Relaxed crystal structures

Pb3Tb14Se24 (C2), relaxed in r2SCAN+rVV10:
{"group": "C2", "cell": {"a": 12.366, "b": 8.711, "c": 19.62, "beta": 108.33}, "sites": [["Pb", "2a", 0, 0, 0], ["Pb", "4c", 0.1647, 0.7558, 0.8309], ["Tb", "4c", 0.006, 0.3756, 0.1302], ["Tb", "4c", 0.0413, 0.1272, 0.6964], ["Tb", "4c", 0.126, 0.6213, 0.6214], ["Tb", "4c", 0.1673, 0.8789, 0.2132], ["Tb", "4c", 0.169, 0.5017, 0.3381], ["Tb", "4c", 0.1768, 0.8833, 0.4615], ["Tb", "4c", 0.2101, 0.629, 0.0374], ["Se", "4c", 0.0053, 0.6886, 0.9162], ["Se", "4c", 0.0284, 0.8089, 0.3029], ["Se", "4c", 0.0611, 0.0636, 0.8652], ["Se", "4c", 0.0656, 0.4404, 0.7445], ["Se", "4c", 0.099, 0.9386, 0.5836], ["Se", "4c", 0.1082, 0.5693, 0.4637], ["Se", "4c", 0.1417, 0.3151, 0.0342], ["Se", "4c", 0.1573, 0.2023, 0.4194], ["Se", "4c", 0.1764, 0.1964, 0.2549], ["Se", "4c", 0.1916, 0.3034, 0.6313], ["Se", "4c", 0.2254, 0.5617, 0.2087], ["Se", "4c", 0.245, 0.9389, 0.0886]]}

RbTbSe2 (R-3m), relaxed in r2SCAN+rVV10:
{"group": "R-3m", "cell": {"a": 4.207, "c": 23.691}, "sites": [["Rb", "3a", 0, 0, 0], ["Tb", "3b", 0, 0, 0.5], ["Se", "6c", 0, 0, 0.2327]]}

CaTb2Se4 (P2/m), relaxed in r2SCAN+rVV10:
{"group": "P2/m", "cell": {"a": 7.033, "b": 4.123, "c": 7.133, "beta": 108.16}, "sites": [["Ca", "1a", 0, 0, 0], ["Tb", "1f", 0, 0.5, 0.5], ["Tb", "1g", 0.5, 0, 0.5], ["Se", "2m", 0.2421, 0, 0.7349], ["Se", "2n", 0.2579, 0.5, 0.2559]]}

CaTb2Se4 (Pnma), relaxed in r2SCAN+rVV10:
{"group": "Pnma", "cell": {"a": 13.473, "b": 4.045, "c": 13.708}, "sites": [["Ca", "4c", 0.3693, 0.25, 0.417], ["Tb", "4c", 0.1074, 0.25, 0.5825], ["Tb", "4c", 0.1468, 0.25, 0.2008], ["Se", "4c", 0.0356, 0.25, 0.3811], ["Se", "4c", 0.2162, 0.25, 0.7631], ["Se", "4c", 0.2565, 0.25, 0.0224], ["Se", "4c", 0.472, 0.25, 0.6156]]}

TbSeBr (Pmmn), relaxed in r2SCAN+rVV10:
{"group": "Pmmn", "origin": 2, "cell": {"a": 4.126, "b": 5.637, "c": 7.937}, "sites": [["Tb", "2a", 0.25, 0.25, 0.1464], ["Se", "2b", 0.25, 0.75, 0.105], ["Br", "2b", 0.25, 0.75, 0.6118]]}

KTbSe4 (P4/nbm), relaxed in r2SCAN+rVV10:
{"group": "P4/nbm", "origin": 2, "cell": {"a": 6.24, "c": 8.159}, "sites": [["K", "2a", 0.25, 0.25, 0], ["Tb", "2b", 0.25, 0.25, 0.5], ["Se", "8m", 0.114, 0.886, 0.2892]]}
